Relaxed structures from a DFT study of interstitial C at the Lomer edge dislocation in Si (Fd-3m)

They can include metastable forms and reference structures, such as a clean host or a free molecule. Learned potentials proposed many of the starting structures, and made any amorphous part.

The defect in the dipole's cell (CSi560, charge -1, net moment 1 μB), relaxed in r2SCAN:
561
Lattice="19.118 -19.3038 -1.9265 19.1181 19.3038 1.9234 0 0 15.3992" pbc="T T T"
Si 21.332 -15.736 0.046
Si 15.902 -11.673 -0.003
Si 19.657 -11.69 0.006
Si 23.49 -11.691 0.004
Si 12.148 -11.579 -0.005
Si 10.214 -10.308 -0.002
Si 14.055 -10.29 -0.003
Si 17.786 -10.302 0
Si 21.571 -10.303 0.002
Si 25.461 -10.34 0.001
Si 8.265 -6.47 -0.001
Si 12.103 -6.463 -0.002
Si 15.814 -6.298 -0.001
Si 19.517 -6.178 -0.001
Si 23.383 -6.149 -0.002
Si 27.319 -6.043 -0.003
Si 31.231 -6.041 -0.001
Si 10.181 -5.229 -0.001
Si 6.48 -5.016 -0.001
Si 13.885 -5.012 -0.001
Si 17.564 -4.802 -0.001
Si 21.379 -4.791 -0.001
Si 33.29 -4.761 0.002
Si 25.267 -4.728 -0.002
Si 29.251 -4.59 -0.002
Si 8.979 -1.23 -0.001
Si 11.364 -1.228 0
Si 34.981 -1.047 -0.026
C 31.374 -0.852 0.015
Si 14.965 -0.752 -0.001
Si 5.365 -0.733 0
Si 18.834 -0.696 -0.001
Si 22.697 -0.66 -0.001
Si 1.399 -0.606 -0.001
Si 26.605 -0.568 -0.003
Si 19.349 -17.038 0.087
Si 17.502 -15.677 0.087
Si 33.009 0.031 0.556
Si 31.371 -1.848 1.706
Si 31.109 2.259 1.811
Si 33.015 3.587 1.849
Si 18.86 -18.541 1.89
Si 23.443 -13.072 1.946
Si 15.825 -12.981 1.925
Si 10.199 -9.021 1.921
Si 14.045 -9.003 1.922
Si 17.778 -8.966 1.925
Si 21.555 -8.921 1.929
Si 25.448 -8.914 1.929
Si 29.299 -8.924 1.925
Si 8.266 -7.75 1.923
Si 12.121 -7.741 1.922
Si 15.885 -7.61 1.924
Si 19.62 -7.542 1.925
Si 23.469 -7.542 1.927
Si 27.365 -7.472 1.929
Si 10.173 -3.981 1.923
Si 6.558 -3.709 1.923
Si 13.787 -3.709 1.923
Si 17.371 -3.446 1.924
Si 21.192 -3.423 1.925
Si 25.122 -3.337 1.926
Si 33.295 -3.35 1.918
Si 29.215 -3.137 1.92
Si 8.483 -2.466 1.923
Si 11.863 -2.467 1.922
Si 4.955 -2.083 1.92
Si 15.385 -2.086 1.924
Si 19.18 -2.04 1.924
Si 23.03 -2.011 1.925
Si 27.005 -1.906 1.924
Si 7.948 1.91 1.924
Si 12.451 1.908 1.925
Si 16.453 2.034 1.924
Si 3.965 2.055 1.928
Si 20.318 2.067 1.924
Si 24.125 2.104 1.923
Si 34.778 2.108 1.879
Si 27.672 2.45 1.895
Si 10.2 3.122 1.924
Si 6.066 3.366 1.925
Si 14.347 3.354 1.925
Si 18.298 3.448 1.924
Si 22.135 3.467 1.924
Si 25.748 3.707 1.914
Si 29.447 3.87 1.873
Si 8.261 7.497 1.926
Si 12.131 7.493 1.925
Si 16.038 7.581 1.925
Si 19.883 7.574 1.924
Si 23.623 7.625 1.922
Si 27.402 7.727 1.918
Si 10.192 8.934 1.926
Si 14.055 8.943 1.925
Si 17.955 8.968 1.925
Si 21.731 8.99 1.923
Si 25.476 9 1.921
Si 23.665 13.008 1.922
Si 16.082 13.139 1.927
Si 19.955 13.123 1.922
Si 18.08 14.503 1.926
Si 21.905 14.504 1.923
Si 17.653 -14.367 1.989
Si 21.46 -14.405 1.968
Si 19.593 -13.02 1.955
Si 35.403 -2.127 1.981
Si 31.961 -0.549 3.692
Si 19.204 -17.221 3.838
Si 17.408 -15.803 3.849
Si 21.229 -15.834 3.847
Si 15.884 -11.666 3.848
Si 12.147 -11.595 3.826
Si 10.217 -10.318 3.837
Si 14.041 -10.285 3.849
Si 17.777 -10.302 3.85
Si 12.101 -6.465 3.847
Si 15.811 -6.297 3.849
Si 23.388 -6.141 3.85
Si 10.18 -5.23 3.847
Si 6.482 -5.019 3.847
Si 13.882 -5.012 3.848
Si 17.563 -4.801 3.849
Si 33.238 -4.742 3.845
Si 8.992 -1.235 3.849
Si 11.374 -1.233 3.849
Si 5.4 -0.753 3.847
Si 14.97 -0.752 3.849
Si 1.527 -0.682 3.844
Si 18.844 -0.695 3.849
Si 22.72 -0.654 3.849
Si 35.889 -0.66 3.81
Si 26.665 -0.541 3.846
Si 7.539 0.558 3.848
Si 12.835 0.555 3.849
Si 3.601 0.691 3.845
Si 16.78 0.68 3.849
Si 20.657 0.722 3.849
Si 24.536 0.771 3.849
Si 34.113 0.791 3.773
Si 28.146 1.233 3.834
Si 30.527 1.236 3.837
Si 18.119 4.819 3.849
Si 21.941 4.824 3.848
Si 33.066 4.941 3.786
Si 25.635 5.012 3.837
Si 29.373 5.16 3.795
Si 16.115 6.178 3.85
Si 19.986 6.205 3.849
Si 23.705 6.307 3.843
Si 27.45 6.422 3.823
Si 31.284 6.414 3.821
Si 21.721 10.329 3.847
Si 25.46 10.292 3.844
Si 23.613 11.686 3.845
Si 19.872 11.752 3.847
Si 18.229 15.888 3.84
Si 22.061 15.888 3.832
Si 20.235 17.303 3.833
Si 19.656 -11.677 3.872
Si 23.492 -11.684 3.866
Si 21.573 -10.295 3.863
Si 25.464 -10.335 3.861
Si 8.267 -6.476 3.85
Si 19.517 -6.176 3.85
Si 31.221 -6.055 3.863
Si 27.331 -6.026 3.855
Si 21.381 -4.79 3.85
Si 25.274 -4.724 3.852
Si 29.275 -4.575 3.853
Si 10.2 4.584 3.85
Si 6.185 4.764 3.854
Si 14.223 4.751 3.85
Si 12.16 6.046 3.851
Si 8.242 6.051 3.852
Si 14.046 10.378 3.851
Si 17.947 10.359 3.851
Si 16.023 11.743 3.852
Si 12.109 11.82 3.852
Si 31.567 -1.866 5.714
Si 34.559 2.095 5.744
Si 18.846 -18.568 5.768
Si 17.597 -14.458 5.772
Si 21.406 -14.468 5.772
Si 19.547 -13.072 5.773
Si 23.407 -13.107 5.773
Si 15.831 -12.979 5.774
Si 10.206 -9.042 5.774
Si 14.033 -9.001 5.773
Si 17.769 -8.966 5.775
Si 21.565 -8.901 5.773
Si 25.458 -8.899 5.778
Si 29.301 -8.923 5.781
Si 8.274 -7.763 5.773
Si 12.113 -7.74 5.773
Si 15.877 -7.61 5.774
Si 19.616 -7.542 5.775
Si 23.478 -7.53 5.776
Si 27.376 -7.461 5.78
Si 10.185 -3.984 5.773
Si 6.575 -3.717 5.773
Si 13.795 -3.71 5.773
Si 17.38 -3.444 5.773
Si 21.21 -3.418 5.774
Si 25.161 -3.323 5.774
Si 33.438 -3.333 5.759
Si 29.316 -3.099 5.765
Si 8.496 -2.47 5.773
Si 11.872 -2.468 5.773
Si 4.978 -2.09 5.772
Si 15.393 -2.086 5.773
Si 19.191 -2.039 5.774
Si 23.053 -2.006 5.774
Si 35.559 -2.003 5.751
Si 27.061 -1.886 5.772
Si 7.937 1.907 5.774
Si 12.448 1.906 5.774
Si 3.94 2.04 5.774
Si 16.452 2.034 5.774
Si 20.314 2.067 5.774
Si 24.115 2.106 5.774
Si 27.648 2.47 5.761
Si 31.035 2.464 5.761
Si 10.194 3.121 5.774
Si 6.046 3.36 5.774
Si 14.345 3.353 5.775
Si 18.295 3.448 5.774
Si 22.127 3.47 5.775
Si 25.725 3.718 5.768
Si 32.957 3.711 5.761
Si 29.345 3.978 5.763
Si 8.261 7.498 5.778
Si 12.132 7.493 5.776
Si 16.039 7.581 5.775
Si 19.884 7.574 5.774
Si 23.627 7.622 5.768
Si 27.409 7.714 5.751
Si 10.193 8.936 5.778
Si 14.056 8.944 5.776
Si 17.957 8.968 5.775
Si 21.735 8.989 5.77
Si 25.483 8.992 5.762
Si 23.663 13.009 5.767
Si 19.954 13.124 5.77
Si 16.063 13.171 5.759
Si 18.084 14.513 5.767
Si 21.903 14.512 5.761
Si 19.204 -17.224 7.701
Si 17.407 -15.805 7.696
Si 21.229 -15.835 7.695
Si 15.88 -11.668 7.7
Si 19.659 -11.671 7.67
Si 23.492 -11.685 7.681
Si 12.149 -11.599 7.722
Si 10.217 -10.319 7.711
Si 14.039 -10.285 7.698
Si 17.774 -10.303 7.699
Si 21.575 -10.293 7.683
Si 25.464 -10.337 7.69
Si 8.273 -6.478 7.696
Si 12.105 -6.465 7.699
Si 15.816 -6.297 7.698
Si 19.523 -6.174 7.698
Si 23.399 -6.136 7.7
Si 27.355 -6.01 7.702
Si 31.266 -6.025 7.698
Si 10.185 -5.231 7.699
Si 6.489 -5.024 7.697
Si 13.887 -5.012 7.699
Si 17.568 -4.801 7.698
Si 21.389 -4.787 7.698
Si 25.29 -4.716 7.7
Si 33.324 -4.721 7.694
Si 29.316 -4.547 7.701
Si 8.994 -1.235 7.698
Si 11.377 -1.234 7.699
Si 5.403 -0.756 7.698
Si 14.972 -0.752 7.698
Si 1.531 -0.692 7.698
Si 18.847 -0.695 7.699
Si 22.724 -0.653 7.699
Si 35.903 -0.661 7.689
Si 26.675 -0.536 7.698
Si 31.978 -0.543 7.705
Si 7.539 0.555 7.699
Si 12.837 0.554 7.699
Si 3.599 0.684 7.699
Si 16.782 0.68 7.699
Si 20.659 0.723 7.698
Si 24.538 0.773 7.699
Si 34.111 0.784 7.698
Si 28.142 1.246 7.694
Si 30.524 1.243 7.69
Si 10.195 4.583 7.699
Si 6.173 4.757 7.698
Si 14.221 4.751 7.7
Si 18.117 4.82 7.699
Si 21.936 4.827 7.7
Si 25.626 5.019 7.696
Si 33.038 5.013 7.694
Si 29.333 5.225 7.695
Si 8.233 6.046 7.699
Si 12.158 6.045 7.7
Si 16.113 6.179 7.7
Si 19.982 6.209 7.701
Si 23.697 6.312 7.697
Si 27.413 6.464 7.697
Si 31.253 6.461 7.696
Si 21.726 10.327 7.696
Si 25.469 10.278 7.694
Si 14.05 10.382 7.7
Si 17.945 10.37 7.694
Si 23.621 11.68 7.691
Si 12.111 11.817 7.71
Si 16.021 11.762 7.69
Si 19.877 11.752 7.695
Si 18.277 15.882 7.693
Si 22.103 15.859 7.694
Si 20.295 17.271 7.692
Si 17.661 -14.351 9.542
Si 21.461 -14.406 9.575
Si 23.444 -13.073 9.599
Si 15.821 -12.983 9.625
Si 19.601 -13.012 9.586
Si 10.198 -9.02 9.627
Si 14.045 -9.003 9.625
Si 17.779 -8.965 9.622
Si 21.557 -8.921 9.617
Si 25.452 -8.909 9.618
Si 29.299 -8.926 9.614
Si 8.266 -7.749 9.626
Si 12.121 -7.74 9.626
Si 15.885 -7.61 9.623
Si 19.622 -7.542 9.621
Si 23.471 -7.542 9.618
Si 27.372 -7.465 9.62
Si 10.184 -3.984 9.624
Si 6.576 -3.718 9.623
Si 13.796 -3.71 9.624
Si 17.381 -3.445 9.623
Si 21.21 -3.419 9.623
Si 25.162 -3.323 9.624
Si 33.448 -3.341 9.633
Si 29.318 -3.096 9.638
Si 8.495 -2.469 9.623
Si 11.873 -2.468 9.624
Si 4.98 -2.091 9.625
Si 15.393 -2.086 9.623
Si 19.191 -2.039 9.623
Si 23.054 -2.007 9.623
Si 35.564 -2.009 9.623
Si 27.062 -1.884 9.626
Si 7.937 1.906 9.623
Si 12.448 1.906 9.624
Si 3.94 2.039 9.623
Si 16.452 2.034 9.623
Si 20.313 2.067 9.623
Si 24.115 2.106 9.623
Si 34.544 2.104 9.644
Si 27.646 2.472 9.626
Si 31.03 2.47 9.616
Si 10.194 3.121 9.624
Si 6.047 3.359 9.623
Si 14.345 3.352 9.624
Si 18.295 3.448 9.624
Si 22.127 3.469 9.623
Si 25.723 3.719 9.624
Si 32.948 3.722 9.633
Si 29.34 3.982 9.628
Si 8.258 7.493 9.622
Si 12.132 7.494 9.624
Si 16.039 7.583 9.624
Si 19.88 7.582 9.624
Si 23.625 7.624 9.625
Si 27.406 7.717 9.641
Si 10.188 8.927 9.623
Si 14.058 8.946 9.624
Si 17.951 8.98 9.624
Si 21.733 8.993 9.624
Si 25.479 8.998 9.632
Si 23.677 12.996 9.619
Si 19.969 13.12 9.621
Si 16.098 13.155 9.624
Si 18.104 14.511 9.622
Si 21.924 14.496 9.62
Si 18.869 -18.543 9.65
Si 31.583 -1.873 9.691
Si 17.552 -15.645 11.45
Si 19.37 -17.042 11.452
Si 21.345 -15.735 11.498
Si 15.902 -11.671 11.55
Si 19.657 -11.689 11.541
Si 23.489 -11.693 11.54
Si 14.055 -10.289 11.55
Si 17.787 -10.3 11.546
Si 21.571 -10.303 11.543
Si 25.461 -10.341 11.542
Si 12.104 -6.463 11.55
Si 15.815 -6.297 11.549
Si 19.52 -6.178 11.547
Si 23.387 -6.148 11.544
Si 31.219 -6.058 11.531
Si 27.334 -6.024 11.546
Si 13.885 -5.011 11.55
Si 17.566 -4.802 11.548
Si 21.383 -4.791 11.546
Si 25.274 -4.727 11.544
Si 33.235 -4.748 11.544
Si 8.992 -1.235 11.548
Si 11.374 -1.233 11.549
Si 14.97 -0.752 11.548
Si 18.844 -0.695 11.548
Si 22.721 -0.654 11.548
Si 12.835 0.555 11.548
Si 16.78 0.68 11.548
Si 20.658 0.722 11.548
Si 24.536 0.772 11.547
Si 30.527 1.244 11.541
Si 10.201 4.583 11.548
Si 6.185 4.762 11.545
Si 14.223 4.751 11.548
Si 18.119 4.82 11.548
Si 21.94 4.827 11.548
Si 8.242 6.048 11.547
Si 12.161 6.045 11.548
Si 16.116 6.179 11.548
Si 19.985 6.208 11.547
Si 21.72 10.332 11.55
Si 14.049 10.382 11.549
Si 12.108 11.815 11.536
Si 22.105 15.857 11.549
Si 12.147 -11.577 11.553
Si 10.213 -10.307 11.55
Si 8.264 -6.469 11.551
Si 10.182 -5.229 11.55
Si 6.479 -5.015 11.553
Si 29.284 -4.565 11.555
Si 5.402 -0.754 11.551
Si 1.532 -0.687 11.553
Si 35.896 -0.669 11.56
Si 26.667 -0.539 11.551
Si 7.54 0.558 11.55
Si 3.604 0.69 11.553
Si 34.135 0.795 11.607
Si 28.145 1.237 11.553
Si 33.065 4.931 11.619
Si 25.634 5.014 11.555
Si 29.37 5.166 11.596
Si 23.704 6.309 11.55
Si 27.447 6.427 11.57
Si 31.286 6.412 11.577
Si 25.458 10.295 11.553
Si 17.943 10.371 11.554
Si 23.611 11.691 11.554
Si 16.019 11.762 11.558
Si 19.872 11.758 11.551
Si 18.282 15.878 11.552
Si 20.298 17.269 11.55
Si 31.961 -0.543 11.697
Si 35.38 -2.135 13.377
Si 19.006 -18.142 13.467
Si 17.655 -14.42 13.478
Si 21.452 -14.424 13.472
Si 23.436 -13.081 13.472
Si 15.85 -12.99 13.472
Si 19.582 -13.042 13.473
Si 10.201 -9.02 13.474
Si 14.047 -9.002 13.473
Si 17.78 -8.968 13.473
Si 21.557 -8.922 13.472
Si 25.447 -8.916 13.469
Si 29.299 -8.924 13.471
Si 8.267 -7.75 13.474
Si 12.122 -7.74 13.474
Si 15.887 -7.611 13.473
Si 19.621 -7.543 13.472
Si 23.469 -7.544 13.471
Si 27.363 -7.475 13.468
Si 10.173 -3.98 13.474
Si 6.555 -3.706 13.477
Si 13.788 -3.709 13.474
Si 17.374 -3.446 13.472
Si 21.197 -3.423 13.472
Si 33.286 -3.365 13.475
Si 25.131 -3.338 13.469
Si 29.253 -3.114 13.488
Si 8.482 -2.465 13.473
Si 11.864 -2.467 13.476
Si 4.952 -2.08 13.479
Si 15.387 -2.086 13.473
Si 19.183 -2.04 13.473
Si 23.036 -2.011 13.472
Si 27.019 -1.904 13.472
Si 7.951 1.909 13.474
Si 12.451 1.907 13.473
Si 16.453 2.034 13.473
Si 3.973 2.052 13.471
Si 20.317 2.067 13.473
Si 24.123 2.105 13.473
Si 34.85 2.16 13.46
Si 27.667 2.451 13.492
Si 10.202 3.121 13.474
Si 6.07 3.364 13.473
Si 14.348 3.353 13.473
Si 18.298 3.448 13.473
Si 22.133 3.469 13.472
Si 25.743 3.709 13.478
Si 29.431 3.885 13.524
Si 8.262 7.497 13.471
Si 12.132 7.493 13.473
Si 16.039 7.582 13.474
Si 19.883 7.574 13.473
Si 23.624 7.626 13.473
Si 27.402 7.728 13.478
Si 10.193 8.935 13.471
Si 14.056 8.945 13.473
Si 17.956 8.969 13.473
Si 21.732 8.991 13.473
Si 25.476 9.001 13.475
Si 23.66 13.014 13.481
Si 19.951 13.128 13.479
Si 16.062 13.17 13.491
Si 18.08 14.518 13.485
Si 21.901 14.516 13.486
Si 31.089 2.286 13.558
Si 33.027 3.569 13.563
Si 31.402 -1.824 13.733
Si 7.525 0.564 15.399
Si 12.832 0.555 15.399
Si 3.552 0.711 15.4
Si 16.774 0.68 15.398
Si 20.646 0.72 15.398
Si 24.508 0.762 15.398
Si 30.488 0.857 15.377
Si 35.754 1.089 15.365
Si 28.114 1.161 15.39
Si 10.202 4.584 15.398
Si 6.188 4.765 15.399
Si 14.223 4.751 15.399
Si 18.119 4.819 15.398
Si 21.94 4.824 15.398
Si 25.63 5.018 15.397
Si 33.058 4.99 15.401
Si 29.357 5.194 15.403
Si 12.161 6.046 15.398
Si 8.244 6.053 15.398
Si 16.115 6.178 15.399
Si 19.985 6.205 15.398
Si 23.7 6.31 15.397
Si 27.433 6.441 15.397
Si 31.269 6.442 15.396
Si 21.722 10.329 15.398
Si 25.461 10.292 15.398
Si 14.045 10.377 15.399
Si 17.947 10.36 15.398
Si 16.022 11.743 15.399
Si 23.614 11.686 15.399
Si 12.109 11.82 15.398
Si 19.872 11.751 15.399
Si 18.215 15.895 15.415
Si 22.056 15.889 15.414
Si 20.229 17.304 15.414
